Relaxed structures from a DFT study of N at the Σ5 (001) twist grain boundary in bcc Mo

They can include metastable forms and reference structures, such as a clean host or a free molecule. Learned potentials proposed many of the starting structures, and made any amorphous part.

A bicrystal and its third vector (Mo164N), relaxed in r2SCAN:
165
Lattice="9.9636 0 0.0006 0 9.9636 -0.0007 -1.9825 1.9824 26.2357" pbc="T T T"
Mo 8.534 0.085 0.005
Mo 5.405 1.905 0.007
Mo 3.557 5.065 0.004
Mo 0.419 6.89 0.001
Mo 2.548 2.243 0.389
Mo 6.416 4.724 0.39
Mo 7.53 7.227 0.388
Mo 1.431 9.709 0.389
Mo 3.637 0.345 1.724
Mo 0.347 1.646 1.729
Mo 8.617 5.329 1.727
Mo 5.332 6.623 1.729
Mo 7.367 2.424 1.922
Mo 4.481 3.486 1.945
Mo 1.598 4.548 1.922
Mo 2.384 7.404 1.92
Mo 9.462 8.468 1.944
Mo 6.579 9.53 1.92
Mo 8.489 0.493 3.417
Mo 5.459 1.495 3.41
Mo 2.487 2.452 3.4
Mo 9.466 3.485 3.409
Mo 6.48 4.515 3.4
Mo 3.507 5.474 3.417
Mo 0.476 6.477 3.41
Mo 7.468 7.432 3.4
Mo 4.484 8.465 3.404
Mo 1.498 9.498 3.395
Mo 3.488 0.488 4.944
Mo 0.495 1.504 4.942
Mo 8.47 5.471 4.947
Mo 5.476 6.483 4.941
Mo 7.47 2.488 4.988
Mo 4.486 3.485 5.001
Mo 1.498 4.48 4.994
Mo 2.487 7.469 4.984
Mo 9.466 8.468 4.999
Mo 6.48 9.461 4.991
Mo 5.477 1.492 6.549
Mo -0.496 3.488 6.55
Mo 6.474 4.48 6.544
Mo 0.498 6.474 6.549
Mo 4.487 8.464 6.536
Mo 1.49 9.468 6.531
Mo 2.491 2.492 6.553
Mo 3.492 5.471 6.561
Mo 7.473 7.468 6.551
Mo 8.472 10.458 6.558
Mo 0.495 1.5 8.091
Mo 7.481 2.491 8.118
Mo 8.461 5.479 8.11
Mo 5.48 6.468 8.092
Mo 2.495 7.47 8.108
Mo -0.499 8.458 8.149
Mo 6.48 9.47 8.146
Mo 3.483 10.464 8.1
Mo 4.488 3.47 8.163
Mo 1.493 4.495 8.161
Mo 4.52 8.464 9.646
Mo 1.461 9.469 9.641
Mo 5.48 1.486 9.679
Mo 2.5 2.524 9.711
Mo -0.48 3.489 9.69
Mo 6.46 4.479 9.685
Mo 3.48 5.446 9.712
Mo 0.5 6.485 9.68
Mo 7.488 7.508 9.711
Mo 8.455 10.425 9.713
Mo 0.506 1.511 11.152
Mo 7.575 2.556 11.192
Mo 8.371 5.41 11.193
Mo 5.479 6.458 11.151
Mo 2.623 7.576 11.169
Mo 3.359 10.358 11.166
Mo 4.654 3.294 11.397
Mo 1.326 4.674 11.402
Mo -0.329 8.319 11.372
Mo 6.308 9.611 11.378
Mo 2.428 2.765 12.716
Mo 3.553 5.201 12.714
Mo 7.446 7.714 12.706
Mo 8.499 10.216 12.706
N 2.996 8.966 12.852
Mo -0.431 3.051 13.112
Mo 6.415 4.912 13.114
Mo 4.745 7.873 13.266
Mo 1.239 10.048 13.262
Mo 6.703 2.043 13.518
Mo -0.716 5.917 13.518
Mo 1.774 7.08 13.505
Mo 4.217 10.837 13.5
Mo 4.828 3.117 14.848
Mo 1.159 4.839 14.84
Mo -0.15 8.123 14.865
Mo 6.139 9.799 14.861
Mo 1.938 1.906 15.066
Mo 7.976 3.981 15.068
Mo 4.053 6.048 15.068
Mo 6.947 6.861 15.062
Mo 2.995 8.96 15.079
Mo -0.958 11.062 15.061
Mo 6.944 1.981 16.535
Mo -0.005 3.004 16.546
Mo -0.953 5.975 16.536
Mo 1.962 6.97 16.523
Mo 4.029 10.95 16.525
Mo 2.995 3.978 16.551
Mo 5.996 4.953 16.552
Mo 4.992 7.972 16.559
Mo 7.978 8.96 16.557
Mo 0.998 9.95 16.563
Mo 2.001 1.981 18.13
Mo 4.977 2.983 18.08
Mo 7.976 3.976 18.136
Mo 1.01 4.975 18.081
Mo 3.991 5.973 18.123
Mo 6.983 6.958 18.134
Mo -0.006 7.97 18.082
Mo 2.995 8.958 18.13
Mo 5.994 9.953 18.085
Mo -0.99 10.962 18.126
Mo 6.977 1.987 19.68
Mo 0.006 2.985 19.686
Mo 2.994 3.976 19.686
Mo 5.986 4.97 19.693
Mo -0.99 5.972 19.687
Mo 1.996 6.971 19.673
Mo 4.987 7.964 19.691
Mo 7.977 8.957 19.688
Mo 1.006 9.954 19.697
Mo 3.991 10.951 19.683
Mo 4.987 2.982 21.235
Mo 1.001 4.978 21.243
Mo 3.99 5.967 21.248
Mo 0.006 7.964 21.236
Mo 5.983 9.96 21.243
Mo -0.991 10.948 21.25
Mo 1.991 1.985 21.289
Mo 7.987 3.974 21.293
Mo 6.973 6.967 21.291
Mo 3.005 8.956 21.29
Mo 6.977 2.004 22.82
Mo 0.005 2.982 22.825
Mo 2.997 3.955 22.825
Mo 6.019 4.978 22.836
Mo -1.028 5.965 22.837
Mo 1.996 6.986 22.817
Mo 4.987 7.963 22.827
Mo 7.98 8.937 22.826
Mo 1.038 9.959 22.838
Mo 3.953 10.947 22.835
Mo 4.989 2.979 24.286
Mo 1.072 5.078 24.314
Mo 3.925 5.865 24.311
Mo 0.007 7.96 24.289
Mo 6.051 10.06 24.312
Mo -1.057 10.846 24.313
Mo 1.846 2.138 24.509
Mo -1.833 3.824 24.505
Mo 6.83 7.118 24.512
Mo 3.147 8.805 24.506
Mo 6.231 4.913 25.842
Mo -1.235 6.024 25.845
Mo 1.248 9.895 25.844
Mo 3.744 11.007 25.843

A bicrystal and its third vector (Mo82N), relaxed in r2SCAN:
83
Lattice="4.9818 -4.9818 0.0005 4.9818 4.9818 -0.0002 -1.9833 1.9822 26.2626" pbc="T T T"
Mo 8.549 0.077 -0.001
Mo 1.434 -0.255 0.389
Mo 2.548 2.245 0.389
Mo 5.331 -3.338 1.731
Mo 3.637 0.35 1.727
Mo 6.583 -0.433 1.922
Mo 7.365 2.424 1.923
Mo 4.481 3.488 1.95
Mo 4.485 -1.497 3.406
Mo 1.5 -0.467 3.398
Mo 8.491 0.494 3.419
Mo 5.458 1.494 3.41
Mo 2.488 2.452 3.401
Mo 5.478 -3.478 4.942
Mo 3.489 0.489 4.948
Mo 6.481 -0.502 4.993
Mo 7.469 2.488 4.988
Mo 4.485 3.487 5.003
Mo 4.488 -1.497 6.542
Mo 1.491 -0.499 6.537
Mo 5.479 1.492 6.548
Mo 8.473 0.491 6.564
Mo 2.492 2.49 6.555
Mo 2.501 -2.493 8.115
Mo 3.48 0.499 8.107
Mo 0.498 1.494 8.087
Mo 6.481 -0.488 8.154
Mo 4.484 3.471 8.158
Mo 1.463 -0.501 9.647
Mo 4.518 -1.493 9.653
Mo 8.454 0.465 9.726
Mo 5.483 1.494 9.674
Mo 2.51 2.521 9.722
Mo 2.618 -2.386 11.187
Mo 3.366 0.392 11.186
Mo 0.502 1.493 11.151
Mo 6.298 -0.318 11.405
Mo 4.666 3.304 11.4
Mo 2.458 2.754 12.703
Mo 3.524 5.211 12.706
N 2.995 -0.998 12.869
Mo 4.738 -2.073 13.283
Mo 1.246 0.069 13.281
Mo 4.251 0.887 13.524
Mo 6.719 2.088 13.525
Mo 6.147 -0.15 14.877
Mo 4.823 3.13 14.881
Mo 2.994 -1.002 15.094
Mo -0.954 1.078 15.099
Mo 1.963 1.899 15.097
Mo 4.985 -1.989 16.587
Mo 1.006 -0.013 16.593
Mo 4.029 0.987 16.556
Mo 6.944 1.99 16.553
Mo 2.995 3.98 16.596
Mo 5.994 -0.008 18.116
Mo 4.975 2.987 18.112
Mo 2.995 -1.004 18.157
Mo -0.991 0.998 18.156
Mo 2.001 1.979 18.163
Mo 4.987 -1.996 19.719
Mo 1.004 -0.009 19.726
Mo 3.992 0.99 19.714
Mo 6.978 1.99 19.705
Mo 2.994 3.977 19.722
Mo 3.006 -1.006 21.32
Mo 5.984 -0.002 21.275
Mo 1.991 1.987 21.319
Mo 4.987 2.983 21.267
Mo 3.991 5.967 21.279
Mo 6.977 2.007 22.847
Mo 1.038 -0.003 22.868
Mo 3.955 0.984 22.866
Mo 0.006 2.983 22.855
Mo 2.997 3.955 22.858
Mo 6.053 0.1 24.343
Mo 4.99 2.981 24.319
Mo 3.928 5.866 24.34
Mo 3.148 -1.155 24.534
Mo 1.849 2.134 24.538
Mo 1.248 -0.071 25.877
Mo 3.748 1.047 25.873
Mo 3.407 3.901 26.259
